Relaxed structures: Pnma BaCl2(001) on Fd-3m Si(100)

4 cells of BaCl2(001) on 10 of Si(100), with [100] along [011]; the film is strained by +2.0% and −1.8% in the plane and −0.1% along its normal. The learned potential PET-MAD placed the film on the substrate, for up to three pairs of terminations. DFT then relaxed up to 6 Å on each side of the interface, with the rest of the substrate held and the rest of the film rigid, and the same atoms of each slab alone.

The interface (32 Ba, 64 Cl, 20 H and 170 Si atoms), relaxed in r2SCAN+rVV10:
286
Lattice="7.6806 0 0 0 19.2015 0 0 0 56" pbc="T T F"
H 1.923 1.659 6.793
H 5.763 1.659 6.793
H 1.923 5.5 6.793
H 5.763 5.5 6.793
H 1.923 9.34 6.793
H 5.763 9.34 6.793
H 1.923 13.18 6.793
H 5.763 13.18 6.793
H 1.923 17.021 6.793
H 5.763 17.021 6.793
H 1.915 3.691 7.942
H 5.755 3.691 7.942
H 1.915 7.531 7.942
H 5.755 7.531 7.942
H 1.915 11.371 7.942
H 5.755 11.371 7.942
H 1.915 15.211 7.942
H 5.755 15.211 7.942
H 1.915 19.052 7.942
H 5.755 19.052 7.942
Si 1.92 2.223 8.166
Si 5.76 2.223 8.166
Si 1.92 6.063 8.166
Si 5.76 6.063 8.166
Si 1.92 9.904 8.166
Si 5.76 9.904 8.166
Si 1.92 13.744 8.166
Si 5.76 13.744 8.166
Si 1.92 17.584 8.166
Si 5.76 17.584 8.166
Si 3.839 1.895 9.457
Si 7.679 1.895 9.457
Si 3.839 5.736 9.457
Si 7.679 5.736 9.457
Si 3.839 9.576 9.457
Si 7.679 9.576 9.457
Si 3.839 13.416 9.457
Si 7.679 13.416 9.457
Si 3.839 17.257 9.457
Si 7.679 17.257 9.457
Si 0 3.818 10.814
Si 3.841 3.818 10.814
Si 0 7.658 10.814
Si 3.841 7.658 10.814
Si 0 11.498 10.814
Si 3.841 11.498 10.814
Si 0 15.339 10.814
Si 3.841 15.339 10.814
Si 0 19.179 10.814
Si 3.841 19.179 10.814
Si 1.92 0.002 12.17
Si 5.76 0.002 12.17
Si 1.92 3.842 12.17
Si 5.76 3.842 12.17
Si 1.92 7.683 12.17
Si 5.76 7.683 12.17
Si 1.92 11.523 12.17
Si 5.76 11.523 12.17
Si 1.92 15.363 12.17
Si 5.76 15.363 12.17
Si 1.92 1.92 13.524
Si 5.76 1.92 13.524
Si 1.92 5.76 13.524
Si 5.76 5.76 13.524
Si 1.92 9.601 13.524
Si 5.76 9.601 13.524
Si 1.92 13.441 13.524
Si 5.76 13.441 13.524
Si 1.92 17.281 13.524
Si 5.76 17.281 13.524
Si 0 1.92 14.882
Si 3.84 1.92 14.882
Si 0 5.76 14.882
Si 3.84 5.76 14.882
Si 0 9.601 14.882
Si 3.84 9.601 14.882
Si 0 13.441 14.882
Si 3.84 13.441 14.882
Si 0 17.281 14.882
Si 3.84 17.281 14.882
Si 0 0 16.24
Si 3.84 0 16.24
Si 0 3.84 16.24
Si 3.84 3.84 16.24
Si 0 7.681 16.24
Si 3.84 7.681 16.24
Si 0 11.521 16.24
Si 3.84 11.521 16.24
Si 0 15.361 16.24
Si 3.84 15.361 16.24
Si 1.92 0 17.598
Si 5.76 0 17.598
Si 1.92 3.84 17.598
Si 5.76 3.84 17.598
Si 1.92 7.681 17.598
Si 5.76 7.681 17.598
Si 1.92 11.521 17.598
Si 5.76 11.521 17.598
Si 1.92 15.361 17.598
Si 5.76 15.361 17.598
Si 1.92 1.92 18.955
Si 5.76 1.92 18.955
Si 1.92 5.76 18.955
Si 5.76 5.76 18.955
Si 1.92 9.601 18.955
Si 5.76 9.601 18.955
Si 1.92 13.441 18.955
Si 5.76 13.441 18.955
Si 1.92 17.281 18.955
Si 5.76 17.281 18.955
Si 0 1.92 20.313
Si 3.84 1.92 20.313
Si 0 5.76 20.313
Si 3.84 5.76 20.313
Si 0 9.601 20.313
Si 3.84 9.601 20.313
Si 0 13.441 20.313
Si 3.84 13.441 20.313
Si 0 17.281 20.313
Si 3.84 17.281 20.313
Si 0 0 21.671
Si 3.84 0 21.671
Si 0 3.84 21.671
Si 3.84 3.84 21.671
Si 0 7.681 21.671
Si 3.84 7.681 21.671
Si 0 11.521 21.671
Si 3.84 11.521 21.671
Si 0 15.361 21.671
Si 3.84 15.361 21.671
Si 1.92 0 23.029
Si 5.76 0 23.029
Si 1.92 3.84 23.029
Si 5.76 3.84 23.029
Si 1.92 7.681 23.029
Si 5.76 7.681 23.029
Si 1.92 11.521 23.029
Si 5.76 11.521 23.029
Si 1.92 15.361 23.029
Si 5.76 15.361 23.029
Si 1.92 1.92 24.386
Si 5.76 1.92 24.386
Si 1.92 5.76 24.386
Si 5.76 5.76 24.386
Si 1.92 9.601 24.386
Si 5.76 9.601 24.386
Si 1.92 13.441 24.386
Si 5.76 13.441 24.386
Si 1.92 17.281 24.386
Si 5.76 17.281 24.386
Si 3.843 1.921 25.644
Si 3.847 5.771 25.677
Si 3.83 9.604 25.714
Si 3.83 13.439 25.713
Si 3.847 17.273 25.676
Si 7.673 1.921 25.795
Si 7.678 5.775 25.814
Si 0.004 9.604 25.847
Si 0.004 13.438 25.846
Si 7.678 17.268 25.813
Si 3.838 0.021 26.943
Si 3.837 3.822 26.943
Si 3.855 7.663 27.02
Si 3.855 15.38 27.017
Si 3.87 11.522 27.061
Si 7.665 0.004 27.186
Si 7.665 3.837 27.187
Si 7.654 7.671 27.264
Si 7.66 11.522 27.297
Si 7.654 15.371 27.261
Si 2.022 0.087 28.387
Si 2.022 3.753 28.389
Si 5.657 3.9 28.471
Si 2.027 7.635 28.524
Si 5.622 7.648 28.533
Si 2.026 15.41 28.52
Si 5.622 15.396 28.527
Si 5.658 19.142 28.471
Si 2.044 11.523 28.572
Si 5.631 11.523 28.601
Si 4.698 1.92 29.255
Si 2.778 5.63 29.581
Si 2.778 17.413 29.578
Si 2.84 9.548 29.663
Si 2.839 13.5 29.661
Si 2.397 1.919 29.826
Si 5.167 5.702 29.886
Si 5.166 17.336 29.881
Si 5.243 9.531 29.957
Si 5.242 13.518 29.955
Cl 1.738 5.093 31.547
Cl 1.749 17.955 31.54
Cl 1.658 9.339 31.624
Cl 1.659 13.73 31.623
Ba 7.027 11.536 32.102
Ba 7.475 1.962 32.2
Ba 7.088 7.021 32.276
Ba 7.09 16.061 32.291
Cl 4.436 1.951 32.702
Cl 4.054 11.536 32.693
Cl 4.157 6.931 32.899
Cl 4.166 16.157 32.924
Cl 6.668 4.389 33.887
Cl 6.677 18.715 33.876
Cl 6.473 9.312 34.085
Cl 6.474 13.762 34.086
Ba 3.58 4.418 34.452
Ba 3.415 9.266 34.536
Ba 3.413 13.809 34.534
Ba 3.586 18.683 34.453
Cl 1.452 1.951 34.853
Cl 1.259 6.828 35.03
Cl 1.256 16.26 35.033
Cl 1.246 11.539 35.057
Cl 5.249 1.945 36.42
Cl 5.229 6.688 36.466
Cl 5.174 11.545 36.508
Cl 5.234 16.41 36.469
Ba 7.342 4.35 36.98
Ba 7.342 9.15 36.98
Ba 7.342 13.951 36.98
Ba 7.342 18.751 36.98
Cl 2.725 4.348 37.446
Cl 2.725 9.148 37.446
Cl 2.725 13.948 37.446
Cl 2.725 18.749 37.446
Cl 0.487 1.941 38.73
Cl 0.487 6.741 38.73
Cl 0.487 11.542 38.73
Cl 0.487 16.342 38.73
Ba 3.555 1.938 39.192
Ba 3.555 6.738 39.192
Ba 3.555 11.538 39.192
Ba 3.555 16.339 39.192
Cl 5.68 4.333 39.716
Cl 5.68 9.133 39.716
Cl 5.68 13.934 39.716
Cl 5.68 18.734 39.716
Cl 1.842 4.33 41.166
Cl 1.842 9.131 41.166
Cl 1.842 13.931 41.166
Cl 1.842 18.731 41.166
Ba 7.396 1.935 41.691
Ba 7.396 6.736 41.691
Ba 7.396 11.536 41.691
Ba 7.396 16.336 41.691
Cl 4.33 1.936 42.153
Cl 4.33 6.736 42.153
Cl 4.33 11.536 42.153
Cl 4.33 16.337 42.153
Cl 6.566 4.344 43.437
Cl 6.566 9.145 43.437
Cl 6.566 13.945 43.437
Cl 6.566 18.745 43.437
Ba 3.502 4.345 43.9
Ba 3.502 9.145 43.9
Ba 3.502 13.945 43.9
Ba 3.502 18.746 43.9
Cl 1.381 1.941 44.441
Cl 1.381 6.741 44.441
Cl 1.381 11.542 44.441
Cl 1.381 16.342 44.441
Cl 5.225 1.941 45.842
Cl 5.225 6.741 45.842
Cl 5.225 11.541 45.842
Cl 5.225 16.342 45.842
Ba 7.311 4.339 46.533
Ba 7.311 9.139 46.533
Ba 7.311 13.94 46.533
Ba 7.311 18.74 46.533
Cl 2.666 4.341 46.817
Cl 2.666 9.142 46.817
Cl 2.666 13.942 46.817
Cl 2.666 18.743 46.817
Cl 0.517 1.94 48.355
Ba 3.59 1.94 48.426
Cl 0.517 6.74 48.355
Ba 3.59 6.74 48.426
Cl 0.517 11.541 48.355
Ba 3.59 11.541 48.426
Cl 0.517 16.341 48.355
Ba 3.59 16.341 48.426
Cl 5.326 4.34 49.133
Cl 5.326 9.14 49.133
Cl 5.326 13.941 49.133
Cl 5.326 18.741 49.133

The strained slab of Pnma BaCl2(001) alone (32 Ba and 64 Cl atoms), relaxed in r2SCAN+rVV10:
96
Lattice="7.6806 0 0 0 19.2015 0 0 0 30.72" pbc="T T F"
Cl 1.422 4.354 6.669
Cl 1.419 9.151 6.664
Cl 1.423 13.955 6.668
Cl 1.42 18.756 6.668
Cl 4.296 1.952 7.443
Ba 7.369 1.952 7.376
Cl 4.294 6.753 7.442
Ba 7.367 6.752 7.376
Cl 4.295 11.553 7.442
Ba 7.368 11.554 7.377
Cl 4.294 16.355 7.442
Ba 7.37 16.354 7.376
Cl 6.444 4.355 8.985
Cl 6.444 9.155 8.986
Cl 6.446 13.956 8.986
Cl 6.444 18.755 8.986
Ba 3.406 4.351 9.264
Ba 3.402 9.153 9.257
Ba 3.409 13.95 9.267
Ba 3.406 18.751 9.263
Cl 1.325 1.953 9.958
Cl 1.327 6.756 9.956
Cl 1.327 11.554 9.959
Cl 1.327 16.354 9.958
Cl 5.161 1.961 11.362
Cl 5.162 6.759 11.362
Cl 5.16 11.568 11.359
Cl 5.158 16.363 11.361
Ba 7.276 4.367 11.903
Ba 7.276 9.167 11.903
Ba 7.276 13.968 11.903
Ba 7.276 18.768 11.903
Cl 2.66 4.365 12.369
Cl 2.66 9.165 12.369
Cl 2.66 13.965 12.369
Cl 2.66 18.766 12.369
Cl 0.421 1.958 13.653
Cl 0.421 6.758 13.653
Cl 0.421 11.559 13.653
Cl 0.421 16.359 13.653
Ba 3.489 1.955 14.115
Ba 3.489 6.755 14.115
Ba 3.489 11.555 14.115
Ba 3.489 16.356 14.115
Cl 5.615 4.35 14.64
Cl 5.615 9.15 14.64
Cl 5.615 13.951 14.64
Cl 5.615 18.751 14.64
Cl 1.777 4.347 16.089
Cl 1.777 9.148 16.089
Cl 1.777 13.948 16.089
Cl 1.777 18.748 16.089
Ba 7.33 1.952 16.615
Ba 7.33 6.753 16.615
Ba 7.33 11.553 16.615
Ba 7.33 16.353 16.615
Cl 4.264 1.953 17.076
Cl 4.264 6.753 17.076
Cl 4.264 11.553 17.076
Cl 4.264 16.354 17.076
Cl 6.501 4.361 18.36
Cl 6.501 9.162 18.36
Cl 6.501 13.962 18.36
Cl 6.501 18.762 18.36
Ba 3.436 4.362 18.824
Ba 3.436 9.162 18.824
Ba 3.436 13.962 18.824
Ba 3.436 18.763 18.824
Cl 1.316 1.958 19.365
Cl 1.316 6.758 19.365
Cl 1.316 11.559 19.365
Cl 1.316 16.359 19.365
Cl 5.159 1.958 20.765
Cl 5.159 6.758 20.765
Cl 5.159 11.558 20.765
Cl 5.159 16.359 20.765
Ba 7.245 4.356 21.457
Ba 7.245 9.156 21.457
Ba 7.245 13.957 21.457
Ba 7.245 18.757 21.457
Cl 2.6 4.359 21.741
Cl 2.6 9.159 21.741
Cl 2.6 13.959 21.741
Cl 2.6 18.76 21.741
Cl 0.452 1.957 23.278
Ba 3.524 1.957 23.35
Cl 0.452 6.757 23.278
Ba 3.524 6.757 23.35
Cl 0.452 11.558 23.278
Ba 3.524 11.558 23.35
Cl 0.452 16.358 23.278
Ba 3.524 16.358 23.35
Cl 5.26 4.357 24.056
Cl 5.26 9.158 24.056
Cl 5.26 13.958 24.056
Cl 5.26 18.758 24.056
